Relaxed structures from a DFT study of interstitial H in amorphous In-Ga oxide (In:Ga = 1:2)

They can include metastable forms and reference structures, such as a clean host or a free molecule. Learned potentials proposed many of the starting structures, and made any amorphous part.

A periodic cell (Ga48HIn24O108, charge +1), relaxed in HSE06:
181
Lattice="12.9683 0 0 0 12.9683 0 0 0 12.9683" pbc="T T T"
O 12.839 7.616 0.015
O 6.422 12.57 -0.001
O 6.875 4.922 0.238
In 8.688 6.016 0.222
O 10.737 10.246 0.256
O 9.24 12.718 0.421
O 3.459 11.235 0.533
H 9.998 0.334 0.647
In 10.726 3.34 0.56
O 10.319 7.256 0.584
Ga 4.699 12.551 0.62
Ga 1.41 11.623 0.746
Ga 4.4 2.488 0.815
In 3.75 5.834 0.774
Ga 7.655 0.667 0.914
O 12.204 4.965 0.853
O 5.373 9.007 1.007
O 1.09 9.819 1.034
Ga 0.927 4.237 1.16
O 12.523 12.131 1.178
Ga 7.307 3.597 1.368
Ga 7.324 9.156 1.355
O 1.696 0.272 1.61
O 10.988 1.526 1.57
O 6.062 2.112 1.615
O 9.146 4.191 1.64
Ga 11.747 6.659 1.583
O 7.707 7.289 1.722
Ga 12.787 0.875 1.821
Ga 11.246 10.986 1.836
O 3.08 7.522 1.907
O 0.478 2.688 2.028
O 3.32 2.472 2.293
O 2.077 5.089 2.262
O 4.818 5.226 2.406
Ga 4.432 8.56 2.546
O 6.637 10.797 2.516
O 4.583 12.908 2.451
O 0.115 7.296 2.645
O 8.805 9.393 2.612
O 7.957 0.565 2.78
Ga 2.924 0.768 2.839
Ga 0.589 9.262 2.804
O 10.459 6.318 3.031
Ga 8.938 7.624 3.148
O 11.772 9.703 3.074
O 10.32 11.969 3.091
O 7.06 4.129 3.184
Ga 1.851 6.78 3.182
In 8.387 11.328 3.426
In 10.091 1.058 3.465
Ga 5.231 11.452 3.481
Ga 6.156 5.833 3.571
O 1.262 10.95 3.616
In 6.152 1.458 3.716
In 3.556 4.097 3.66
In 9.038 4.558 3.718
O 5.54 7.699 3.743
O 4.088 10.05 3.696
O 12.638 0.934 3.792
Ga 0.362 2.678 3.914
O 1.76 8.46 4.046
O 10.049 2.907 4.299
O 7.956 6.382 4.308
O 12.467 4.144 4.506
O 2.536 0.387 4.573
O 2.477 5.694 4.688
Ga 11.227 6.517 4.717
O 4.46 2.433 4.759
Ga 2.386 10.021 4.822
O 5.819 12.578 4.785
O 1.863 3.059 5.01
O 5.117 5.176 5.036
O 9.993 7.935 5.009
In 10.976 9.875 5.006
In 0.648 12.425 4.983
O 7.162 2.328 5.292
O 9.024 10.589 5.26
O 12.859 6.515 5.418
O 9.549 0.438 5.471
Ga 0.887 4.885 5.604
In 5.328 8.594 5.58
O 10.092 5.379 5.707
Ga 3.042 1.657 5.863
In 5.676 3.518 6.147
In 10.988 3.451 6.122
Ga 8.732 6.747 6.124
O 3.404 9.177 6.117
Ga 3.63 5.934 6.241
O 12.498 9.109 6.192
O 11.887 11.664 6.177
O 1.546 11.058 6.311
Ga 8.303 1.458 6.391
O 6.146 10.355 6.389
O 7.46 8.154 6.456
Ga 7.926 9.931 6.53
O 11.982 1.598 6.58
Ga 10.86 0.138 6.727
Ga 0.476 7.616 6.8
In 5.471 12.258 6.905
O 1.842 6.225 7.042
O 4.838 7.122 6.955
O 1.707 1.001 7.149
O 0.008 3.995 7.113
O 3.828 4.295 7.147
O 4.395 1.082 7.17
O 9.266 2.786 7.227
O 7.733 5.699 7.336
O 7.379 0.218 7.423
Ga 0.053 10.499 7.419
Ga 0.374 2.18 7.808
Ga 2.962 9.698 7.797
O 3.654 11.413 7.964
O 6.213 3.222 8.088
O 9.703 7.634 8.117
O 1.267 8.959 8.136
O 8.781 10.442 8.072
In 6.551 7.187 8.195
O 12.568 6.83 8.323
Ga 2.349 12.668 8.381
O 10.011 12.92 8.366
In 8.175 4.028 8.487
In 0.987 5.12 8.687
Ga 8.25 12.142 8.685
Ga 4.423 4.62 8.832
Ga 10.021 9.302 8.844
O 11.799 9.741 8.78
O 0.767 11.729 8.905
Ga 10.813 6.458 8.975
In 5.04 1.643 9.1
O 10.13 4.778 9.1
O 6.181 11.668 9.093
O 1.425 3.079 9.189
O 4.01 8.94 9.164
O 12.32 1.565 9.332
O 5.488 5.977 9.458
Ga 0.009 8.406 9.609
O 6.769 8.775 9.617
Ga 5.405 10.065 9.589
O 2.841 5.425 9.706
O 3.226 0.509 9.836
Ga 10.736 0.781 9.876
O 4.426 3.305 10.095
O 9.477 2.133 10.255
O 12.555 4.55 10.312
O 7.473 3.953 10.463
O 11.488 7.295 10.53
In 3.361 7.354 10.453
O 6.433 1.119 10.567
Ga 0.15 2.672 10.623
Ga 10.529 3.788 10.634
Ga 0.015 11.532 10.625
O 8.283 12.129 10.56
O 1.229 7.405 10.658
O 9.577 9.357 10.674
O 11.279 12.262 10.874
Ga 6.468 12.261 11.039
Ga 7.796 2.293 11.132
In 2.801 3.827 11.205
Ga 7.839 8.653 11.151
O 0.026 9.722 11.156
O 5.283 10.723 11.337
In 6.223 5.437 11.35
O 7.825 6.883 11.449
Ga 2.495 0.64 11.519
O 11.607 2.587 11.729
In 12.902 5.971 11.737
O 1.554 2.207 11.764
In 9.57 11.268 11.902
O 1.332 12.19 11.85
O 4.519 6.536 11.965
O 2.97 8.865 11.955
O 9.99 4.708 12.09
In 11.052 8.556 12.145
Ga 1.188 8.816 12.397
O 1.634 4.971 12.553
O 7.84 9.754 12.624
O 3.924 1.001 12.706
Ga 4.32 9.82 12.683
O 4.156 3.946 12.806
O 8.07 2.231 12.965

A periodic cell (Ga48HIn24O108, charge +1), relaxed in r2SCAN:
181
Lattice="12.9683 0 0 0 12.9683 0 0 0 12.9683" pbc="T T T"
H 11.939 12.161 0.055
O 6.523 12.528 0.07
O 10.986 10.172 0.171
O 6.871 4.905 0.283
In 8.664 6.01 0.28
In 10.377 3.063 0.522
O 10.327 7.223 0.548
O 3.488 11.242 0.587
Ga 4.435 2.511 0.716
In 3.778 5.868 0.725
Ga 1.428 11.684 0.728
Ga 4.787 12.534 0.658
O 12.174 4.963 0.802
O 9.258 11.988 0.872
O 12.466 12.318 0.853
Ga 8.024 0.37 0.967
O 5.336 9.007 0.983
Ga 0.887 4.233 1.116
O 1.062 9.909 1.07
Ga 12.695 1.217 1.156
Ga 7.283 9.254 1.349
O 1.612 0.321 1.573
O 6.073 2.232 1.6
Ga 7.123 3.761 1.638
Ga 11.729 6.596 1.575
O 9.004 4.187 1.722
O 10.953 1.591 1.833
O 7.727 7.42 1.756
O 3.064 7.556 1.867
Ga 10.473 10.677 1.89
O 0.532 2.704 2.079
O 2.1 5.139 2.143
O 3.322 2.52 2.178
O 4.896 5.263 2.362
Ga 4.387 8.607 2.533
O 8.942 9.564 2.495
O 4.579 12.966 2.482
O 0.102 7.323 2.554
O 6.611 10.716 2.556
O 7.963 0.561 2.837
Ga 2.85 0.854 2.782
Ga 0.443 9.323 2.801
O 10.448 6.33 3.027
O 11.611 9.605 3.003
Ga 1.815 6.82 3.136
Ga 8.998 7.737 3.145
O 7.009 4.195 3.442
Ga 5.169 11.441 3.443
O 10.329 11.826 3.425
In 3.524 4.139 3.581
Ga 6.146 5.954 3.624
O 1.131 10.985 3.613
In 8.213 11.523 3.636
In 10.315 0.998 3.688
In 6.128 1.434 3.655
O 3.984 10.095 3.67
In 9.074 4.587 3.806
O 5.505 7.784 3.752
Ga 0.281 2.667 3.928
O 1.676 8.503 4.004
O 12.478 1.026 4.158
O 7.964 6.485 4.278
O 2.521 0.453 4.538
O 9.934 2.889 4.503
O 12.4 4.139 4.57
O 2.443 5.72 4.628
O 4.442 2.464 4.675
Ga 11.227 6.625 4.705
O 6.004 12.45 4.732
Ga 2.304 10.055 4.795
O 9.974 8.04 4.943
In 10.913 10.087 4.947
O 1.844 3.114 4.968
O 5.06 5.292 5.033
In 0.618 12.485 4.981
O 7.09 2.219 5.311
O 12.893 6.559 5.317
O 8.87 10.563 5.328
O 9.547 0.416 5.636
Ga 0.871 4.888 5.585
In 5.268 8.6 5.629
O 10.121 5.49 5.749
Ga 3.005 1.748 5.843
In 5.692 3.575 6.015
Ga 8.714 6.833 6.085
O 3.318 9.16 6.084
O 12.471 9.195 6.106
In 10.963 3.524 6.246
Ga 3.602 5.948 6.235
O 1.553 11.134 6.297
O 11.862 11.731 6.282
Ga 8.291 1.505 6.447
O 7.389 8.185 6.44
Ga 7.835 9.95 6.645
O 6.036 10.327 6.596
Ga 0.479 7.697 6.673
Ga 10.877 0.205 6.89
In 5.469 12.288 6.857
O 11.884 1.74 6.964
O 1.864 6.339 6.994
O 4.774 7.142 7.044
O 4.372 1.069 7.108
O 3.804 4.259 7.072
O 1.704 1.146 7.224
O 0.099 4.09 7.201
O 7.654 5.702 7.162
O 9.183 2.837 7.333
Ga 0.032 10.532 7.395
O 7.339 0.283 7.524
Ga 2.955 9.706 7.783
O 3.673 11.412 7.948
Ga 0.404 2.304 8.025
O 6.144 3.21 8.003
O 9.607 7.717 8.023
O 12.487 6.873 8.15
O 1.242 8.98 8.084
O 8.729 10.497 8.147
In 6.545 7.191 8.183
Ga 2.367 12.694 8.315
In 8.005 4.135 8.466
O 10.026 12.914 8.52
Ga 4.596 4.487 8.725
In 1.131 5.321 8.704
Ga 10.763 6.533 8.804
Ga 10.001 9.352 8.826
O 11.787 9.737 8.776
Ga 8.227 12.196 8.783
O 0.794 11.724 8.857
O 9.992 4.905 8.992
In 5.14 1.537 9.07
O 3.971 8.966 9.186
O 6.215 11.695 9.197
O 1.364 3.316 9.419
O 5.867 5.676 9.365
Ga 0.013 8.328 9.52
O 12.538 1.441 9.608
O 3.124 5.426 9.582
O 6.723 8.754 9.629
Ga 5.385 10.089 9.594
O 3.299 0.479 9.778
Ga 10.897 0.676 9.982
O 4.519 3.213 10.06
O 1.174 6.999 10.278
O 11.467 7.187 10.444
In 3.324 7.339 10.428
O 9.8 2.113 10.481
O 7.649 3.794 10.518
Ga 10.322 3.955 10.524
O 6.518 1.091 10.601
O 12.186 4.204 10.582
Ga 0.113 11.444 10.574
O 9.553 9.281 10.652
O 8.349 12.185 10.672
Ga 0.137 2.576 10.978
O 0.159 9.603 11.046
O 11.382 12.145 10.992
In 2.845 3.798 11.078
Ga 7.808 8.549 11.139
Ga 6.501 12.235 11.128
Ga 7.978 2.118 11.173
In 6.215 5.266 11.363
O 7.842 6.779 11.438
O 5.236 10.717 11.363
Ga 2.622 0.563 11.477
In 12.81 5.834 11.712
O 1.752 2.127 11.807
O 1.45 12.096 11.791
O 4.589 6.576 11.901
O 2.883 8.805 11.954
In 9.543 11.131 11.969
In 11.067 8.462 12.054
O 9.889 4.569 12.155
O 1.589 4.864 12.435
Ga 1.147 8.887 12.518
O 12.146 2.149 12.551
O 7.818 9.692 12.581
O 4.05 0.954 12.67
O 4.243 3.994 12.7
Ga 4.255 9.801 12.669
O 8.461 1.866 12.941
O 12.895 7.567 12.853

A periodic cell (Ga48HIn24O108, charge +1), relaxed in HSE06:
181
Lattice="12.9683 0 0 0 12.9683 0 0 0 12.9683" pbc="T T T"
H 11.943 12.2 0.017
O 6.501 12.532 0.051
O 10.977 10.165 0.16
O 6.854 4.925 0.282
In 8.671 5.997 0.3
In 10.305 3.014 0.518
O 10.335 7.207 0.537
O 3.484 11.245 0.559
Ga 4.771 12.538 0.645
Ga 4.411 2.507 0.742
In 3.825 5.854 0.748
Ga 1.417 11.697 0.713
O 12.193 4.995 0.793
O 12.462 12.343 0.819
O 9.245 11.975 0.859
Ga 8.004 0.346 0.957
O 5.345 9.016 0.994
Ga 12.677 1.237 1.144
Ga 0.885 4.248 1.116
O 1.06 9.923 1.055
Ga 7.299 9.247 1.345
O 1.601 0.313 1.588
O 6.05 2.259 1.633
Ga 11.736 6.601 1.576
Ga 7.056 3.814 1.672
O 8.966 4.182 1.723
O 10.941 1.593 1.839
O 7.75 7.426 1.758
O 3.108 7.527 1.889
Ga 10.482 10.673 1.881
O 0.518 2.712 2.071
O 2.115 5.135 2.139
O 3.31 2.5 2.208
O 4.918 5.224 2.387
O 0.123 7.335 2.529
Ga 4.413 8.599 2.546
O 8.961 9.559 2.494
O 4.572 12.945 2.471
O 6.625 10.691 2.581
O 7.922 0.524 2.822
Ga 2.849 0.829 2.79
Ga 0.458 9.321 2.788
O 10.456 6.334 3.027
O 11.632 9.63 3.009
Ga 1.828 6.815 3.131
Ga 9.002 7.733 3.154
Ga 5.178 11.435 3.443
O 10.33 11.836 3.403
O 7.02 4.211 3.477
In 3.515 4.123 3.591
O 1.155 10.97 3.599
In 8.239 11.503 3.608
In 10.335 0.994 3.694
In 6.122 1.417 3.666
Ga 6.14 5.938 3.681
O 4.001 10.085 3.666
In 9.076 4.585 3.795
O 5.502 7.764 3.782
Ga 0.29 2.66 3.921
O 1.685 8.498 3.996
O 12.484 1.022 4.166
O 7.972 6.487 4.288
O 2.5 0.446 4.543
O 9.933 2.888 4.48
O 12.401 4.12 4.579
O 2.438 5.704 4.631
O 4.427 2.448 4.685
Ga 11.22 6.61 4.713
O 5.949 12.466 4.74
Ga 2.315 10.043 4.79
O 9.979 8.031 4.942
In 10.919 10.073 4.943
In 0.609 12.455 4.944
O 1.843 3.105 4.961
O 5.049 5.255 5.058
O 7.069 2.208 5.32
O 12.886 6.552 5.319
O 8.888 10.565 5.31
O 9.566 0.435 5.634
Ga 0.867 4.881 5.582
In 5.277 8.615 5.636
O 10.116 5.473 5.738
Ga 2.989 1.731 5.845
In 5.651 3.527 6.041
Ga 8.719 6.831 6.09
O 3.339 9.182 6.088
O 12.461 9.19 6.108
In 10.958 3.506 6.219
Ga 3.604 5.943 6.242
O 1.537 11.124 6.27
O 11.864 11.732 6.268
Ga 8.287 1.497 6.44
O 7.402 8.19 6.45
Ga 7.853 9.954 6.63
O 6.061 10.342 6.557
Ga 0.469 7.693 6.676
Ga 10.892 0.211 6.886
In 5.468 12.286 6.864
O 11.886 1.755 6.97
O 1.871 6.358 6.99
O 4.789 7.146 7.022
O 4.388 1.076 7.119
O 3.801 4.272 7.102
O 0.12 4.1 7.197
O 7.683 5.723 7.2
O 1.722 1.174 7.255
O 9.174 2.844 7.31
Ga 0.037 10.532 7.382
O 7.353 0.257 7.51
Ga 2.958 9.712 7.785
O 3.655 11.426 7.924
Ga 0.406 2.33 8.033
O 6.142 3.226 8.018
O 9.643 7.719 8.019
O 1.244 8.991 8.072
O 8.748 10.492 8.132
O 12.5 6.869 8.158
In 6.541 7.188 8.173
Ga 2.365 12.705 8.326
In 8.017 4.128 8.457
O 10.033 12.922 8.513
In 1.154 5.34 8.693
Ga 4.595 4.5 8.75
Ga 10.776 6.531 8.815
Ga 10.016 9.349 8.822
O 11.797 9.74 8.769
O 0.792 11.736 8.848
Ga 8.239 12.184 8.773
O 9.983 4.918 9.021
In 5.117 1.554 9.078
O 3.972 8.967 9.191
O 6.217 11.663 9.191
O 1.337 3.358 9.434
O 5.85 5.703 9.376
Ga 0.023 8.339 9.517
O 12.525 1.476 9.611
O 3.123 5.439 9.6
O 6.731 8.727 9.634
Ga 5.401 10.062 9.611
O 3.302 0.473 9.787
Ga 10.895 0.692 9.974
O 4.489 3.213 10.062
O 1.183 7.012 10.273
O 11.48 7.205 10.443
In 3.327 7.339 10.447
O 9.785 2.12 10.472
O 7.626 3.794 10.502
Ga 10.315 3.961 10.543
O 6.523 1.075 10.566
O 12.163 4.226 10.618
O 9.563 9.282 10.649
Ga 0.113 11.455 10.562
O 8.347 12.158 10.66
Ga 0.116 2.603 10.987
O 0.183 9.622 11.026
O 11.385 12.162 10.982
In 2.834 3.809 11.09
Ga 7.828 8.55 11.137
Ga 6.502 12.224 11.108
Ga 7.963 2.121 11.157
In 6.255 5.317 11.356
O 5.252 10.697 11.367
Ga 2.611 0.579 11.475
O 7.868 6.787 11.462
In 12.831 5.853 11.712
O 1.734 2.135 11.789
O 1.444 12.112 11.783
O 4.588 6.559 11.911
O 2.893 8.795 11.968
In 9.55 11.134 11.962
In 11.061 8.454 12.057
O 9.843 4.529 12.177
O 1.57 4.852 12.426
Ga 1.148 8.908 12.501
O 12.114 2.16 12.551
O 7.831 9.682 12.58
O 4.029 0.964 12.681
O 4.199 3.983 12.732
Ga 4.262 9.799 12.675
O 12.896 7.592 12.83
O 8.446 1.827 12.916

A periodic cell (Ga48HIn24O108, charge +1), relaxed in r2SCAN:
181
Lattice="12.9683 0 0 0 12.9683 0 0 0 12.9683" pbc="T T T"
O 6.552 12.536 0.049
O 10.967 10.157 0.119
O 6.885 4.808 0.237
In 8.652 5.961 0.266
In 10.395 3.057 0.529
O 10.316 7.183 0.534
O 3.528 11.216 0.592
Ga 4.439 2.499 0.723
In 3.751 5.861 0.717
Ga 1.593 11.641 0.726
Ga 4.836 12.522 0.677
O 12.179 4.952 0.808
O 9.266 11.993 0.908
O 12.281 12.281 0.885
Ga 8.028 0.396 0.972
O 5.335 8.942 0.977
O 1.055 9.921 1.047
Ga 0.889 4.221 1.125
Ga 12.686 1.205 1.218
Ga 7.268 9.142 1.354
O 1.536 0.281 1.581
O 6.072 2.198 1.617
Ga 7.134 3.725 1.637
Ga 11.715 6.586 1.578
O 9.01 4.154 1.731
O 7.682 7.273 1.75
Ga 10.918 11.073 1.75
O 10.946 1.602 1.871
O 3.041 7.557 1.866
O 0.542 2.697 2.106
O 3.3 2.519 2.167
O 2.085 5.14 2.155
O 4.884 5.267 2.345
Ga 4.372 8.598 2.536
O 8.8 9.442 2.523
O 6.547 10.774 2.477
O 4.531 12.958 2.472
O 0.08 7.338 2.562
O 7.965 0.528 2.845
Ga 2.819 0.858 2.767
Ga 0.467 9.323 2.796
O 11.652 9.724 2.909
O 10.445 6.307 3.033
Ga 1.799 6.817 3.143
Ga 8.959 7.689 3.149
O 7.002 4.204 3.426
In 8.336 11.384 3.368
O 10.422 11.892 3.39
Ga 5.163 11.453 3.466
In 3.529 4.144 3.578
Ga 6.156 5.964 3.586
O 1.162 10.998 3.602
In 10.281 1.034 3.735
In 6.123 1.404 3.681
O 5.524 7.796 3.736
O 3.983 10.088 3.66
In 9.065 4.593 3.81
Ga 0.281 2.672 3.959
O 1.679 8.508 4.006
O 12.473 1.032 4.163
O 7.972 6.472 4.309
O 2.49 0.49 4.528
O 9.926 2.919 4.537
O 12.398 4.146 4.59
O 2.451 5.73 4.625
O 4.441 2.481 4.678
Ga 11.238 6.615 4.705
Ga 2.318 10.062 4.794
O 5.841 12.518 4.773
O 10.008 8.047 4.93
In 10.927 10.086 4.884
O 1.845 3.134 4.987
O 5.069 5.312 5.012
In 0.617 12.489 4.986
O 8.894 10.62 5.227
O 7.104 2.232 5.309
O 12.911 6.565 5.306
Ga 0.882 4.894 5.594
In 5.29 8.615 5.615
O 9.567 0.44 5.675
Ga 3.01 1.762 5.847
O 10.142 5.509 5.781
In 5.707 3.6 5.995
Ga 8.747 6.858 6.107
O 3.336 9.171 6.081
O 12.479 9.209 6.078
Ga 3.615 5.967 6.22
In 10.963 3.543 6.279
O 1.562 11.135 6.296
O 11.874 11.744 6.283
O 7.421 8.216 6.424
Ga 8.288 1.511 6.463
Ga 7.868 9.997 6.548
O 6.062 10.352 6.549
Ga 0.485 7.71 6.659
Ga 10.895 0.215 6.914
In 5.454 12.294 6.874
O 11.89 1.759 6.989
O 1.877 6.357 6.989
O 4.792 7.159 7.027
O 4.358 1.084 7.131
O 3.813 4.279 7.059
O 1.702 1.152 7.229
O 0.11 4.104 7.215
O 7.668 5.721 7.163
O 9.182 2.841 7.351
Ga 0.028 10.537 7.386
O 7.337 0.293 7.543
Ga 2.951 9.717 7.775
Ga 0.413 2.313 8.043
O 6.148 3.232 7.987
O 9.616 7.707 8.01
O 3.673 11.418 7.957
O 12.497 6.884 8.14
O 1.239 8.989 8.071
O 8.742 10.504 8.087
In 6.558 7.21 8.165
Ga 2.373 12.709 8.322
In 8.011 4.154 8.461
O 10.048 12.898 8.544
Ga 4.608 4.504 8.709
In 1.148 5.333 8.698
Ga 10.777 6.531 8.793
Ga 9.991 9.354 8.804
O 11.78 9.737 8.766
Ga 8.243 12.185 8.773
O 0.803 11.727 8.867
O 10.022 4.896 8.984
In 5.155 1.564 9.065
O 3.965 8.973 9.182
O 6.214 11.688 9.194
O 1.373 3.325 9.429
O 5.867 5.699 9.356
Ga 0.015 8.332 9.51
O 12.553 1.437 9.628
O 3.131 5.431 9.574
O 6.717 8.751 9.625
Ga 5.383 10.086 9.593
O 3.308 0.489 9.788
Ga 10.913 0.661 10.01
O 4.548 3.243 10.066
O 1.179 7.002 10.276
O 11.476 7.178 10.438
In 3.331 7.341 10.419
O 9.815 2.102 10.491
O 7.66 3.791 10.5
Ga 10.333 3.943 10.519
O 6.532 1.096 10.592
O 12.195 4.181 10.62
O 9.533 9.255 10.631
Ga 0.116 11.442 10.581
O 8.35 12.151 10.669
Ga 0.145 2.559 11.006
O 0.186 9.602 11.025
O 11.409 12.157 11.045
In 2.852 3.805 11.072
Ga 7.801 8.506 11.124
Ga 6.501 12.241 11.106
Ga 7.992 2.124 11.169
In 6.192 5.234 11.349
O 7.83 6.74 11.426
O 5.242 10.711 11.366
Ga 2.632 0.572 11.482
In 12.822 5.831 11.714
O 1.77 2.136 11.821
O 1.442 12.114 11.83
O 4.579 6.561 11.897
O 2.89 8.802 11.955
In 9.46 11.068 12.01
In 11.044 8.434 12.051
O 9.896 4.545 12.153
O 1.603 4.87 12.449
Ga 1.145 8.879 12.499
O 12.166 2.099 12.585
O 7.799 9.625 12.587
O 4.049 0.925 12.694
O 4.236 3.978 12.705
Ga 4.288 9.765 12.661
O 8.47 1.874 12.939
O 12.891 7.568 12.852
H 11.944 12.26 12.93

A periodic cell (Ga48HIn24O108, charge +1), relaxed in HSE06:
181
Lattice="12.9683 0 0 0 12.9683 0 0 0 12.9683" pbc="T T T"
O 6.531 12.54 0.03
O 10.96 10.157 0.109
O 6.87 4.827 0.237
In 8.662 5.949 0.283
In 10.332 3.007 0.522
O 10.329 7.168 0.522
O 3.529 11.221 0.567
Ga 4.413 2.499 0.746
In 3.792 5.849 0.742
Ga 1.603 11.648 0.711
Ga 4.822 12.532 0.663
O 12.196 4.983 0.801
O 9.259 11.989 0.888
O 12.262 12.298 0.867
Ga 8.008 0.374 0.964
O 5.351 8.953 0.99
O 1.059 9.933 1.032
Ga 0.886 4.236 1.127
Ga 12.675 1.22 1.205
Ga 7.291 9.135 1.35
O 1.525 0.273 1.585
O 6.047 2.223 1.643
Ga 11.72 6.59 1.582
Ga 7.081 3.766 1.659
O 8.979 4.144 1.73
O 7.709 7.277 1.743
Ga 10.925 11.087 1.736
O 10.942 1.607 1.877
O 3.085 7.532 1.888
O 0.531 2.704 2.098
O 3.286 2.502 2.193
O 2.096 5.138 2.153
O 4.896 5.233 2.374
O 0.098 7.351 2.538
Ga 4.403 8.588 2.55
O 8.807 9.432 2.532
O 6.564 10.758 2.505
O 4.519 12.941 2.459
O 7.928 0.5 2.831
Ga 2.813 0.837 2.772
Ga 0.482 9.325 2.782
O 11.676 9.761 2.916
O 10.45 6.306 3.034
Ga 1.811 6.815 3.139
Ga 8.957 7.681 3.158
In 8.352 11.373 3.361
O 10.411 11.905 3.366
O 7.011 4.213 3.451
Ga 5.17 11.451 3.463
In 3.514 4.128 3.589
Ga 6.144 5.941 3.644
O 1.194 10.988 3.584
In 10.299 1.031 3.737
In 6.12 1.396 3.688
O 4.003 10.077 3.658
In 9.065 4.589 3.798
O 5.524 7.771 3.766
Ga 0.286 2.663 3.951
O 1.684 8.504 4
O 12.477 1.027 4.17
O 7.978 6.467 4.318
O 2.465 0.485 4.529
O 9.92 2.916 4.516
O 12.396 4.126 4.597
O 2.444 5.716 4.63
O 4.422 2.466 4.685
Ga 11.23 6.597 4.713
Ga 2.332 10.051 4.789
O 5.785 12.536 4.775
O 10.011 8.033 4.93
In 10.931 10.064 4.878
In 0.607 12.456 4.948
O 1.841 3.126 4.978
O 5.058 5.271 5.042
O 8.919 10.614 5.218
O 7.079 2.219 5.322
O 12.903 6.556 5.307
Ga 0.876 4.885 5.588
In 5.301 8.63 5.622
O 9.584 0.458 5.67
Ga 2.993 1.743 5.847
O 10.136 5.491 5.774
In 5.659 3.548 6.026
Ga 8.752 6.854 6.115
O 3.359 9.192 6.084
O 12.467 9.204 6.077
Ga 3.615 5.962 6.229
In 10.955 3.524 6.251
O 1.546 11.124 6.267
O 11.88 11.747 6.27
O 7.432 8.219 6.436
Ga 8.285 1.503 6.456
Ga 7.888 9.996 6.539
O 6.091 10.37 6.5
Ga 0.475 7.706 6.66
Ga 10.911 0.22 6.907
In 5.454 12.293 6.877
O 11.892 1.775 6.993
O 1.884 6.38 6.987
O 4.805 7.162 7.005
O 4.376 1.092 7.138
O 3.806 4.292 7.092
O 0.132 4.114 7.21
O 7.695 5.741 7.206
O 1.722 1.181 7.259
O 9.173 2.847 7.331
Ga 0.032 10.537 7.372
O 7.351 0.264 7.526
Ga 2.955 9.722 7.776
O 3.657 11.433 7.93
Ga 0.416 2.34 8.048
O 6.143 3.246 8.006
O 9.653 7.709 8.004
O 12.509 6.881 8.149
O 1.241 8.999 8.058
O 8.759 10.498 8.079
In 6.55 7.204 8.158
Ga 2.37 12.717 8.33
In 8.022 4.146 8.456
O 10.055 12.908 8.534
Ga 4.604 4.514 8.736
In 1.171 5.352 8.685
Ga 10.79 6.529 8.807
Ga 10.007 9.35 8.802
O 11.792 9.739 8.758
Ga 8.257 12.175 8.762
O 0.804 11.74 8.858
O 10.013 4.908 9.014
In 5.131 1.577 9.074
O 3.965 8.974 9.188
O 6.212 11.659 9.187
O 1.347 3.367 9.443
O 5.847 5.723 9.37
Ga 0.026 8.343 9.507
O 12.54 1.472 9.627
O 3.129 5.444 9.594
O 6.723 8.724 9.63
Ga 5.398 10.06 9.61
O 3.31 0.481 9.795
Ga 10.912 0.676 10
O 4.511 3.238 10.067
O 1.189 7.016 10.272
O 11.49 7.198 10.439
In 3.335 7.342 10.438
O 9.801 2.108 10.483
O 7.637 3.792 10.486
Ga 10.328 3.948 10.537
O 6.536 1.082 10.558
O 9.544 9.253 10.628
Ga 0.119 11.455 10.57
O 12.174 4.203 10.657
O 8.347 12.126 10.655
Ga 0.126 2.585 11.013
O 0.213 9.622 11.005
O 11.416 12.173 11.027
In 2.84 3.819 11.085
Ga 7.821 8.506 11.12
Ga 6.502 12.232 11.086
Ga 7.976 2.128 11.154
In 6.231 5.287 11.345
O 7.855 6.748 11.448
O 5.26 10.692 11.371
Ga 2.622 0.588 11.478
In 12.842 5.851 11.715
O 1.753 2.144 11.801
O 1.44 12.13 11.825
O 4.578 6.548 11.911
O 2.903 8.795 11.969
In 9.46 11.066 12.003
In 11.044 8.431 12.058
O 9.854 4.504 12.173
O 1.586 4.862 12.444
Ga 1.149 8.899 12.481
O 12.139 2.105 12.583
O 7.814 9.618 12.583
O 4.028 0.938 12.703
O 4.195 3.972 12.733
Ga 4.3 9.761 12.669
O 12.896 7.592 12.83
O 8.454 1.84 12.917
H 11.931 12.277 12.915
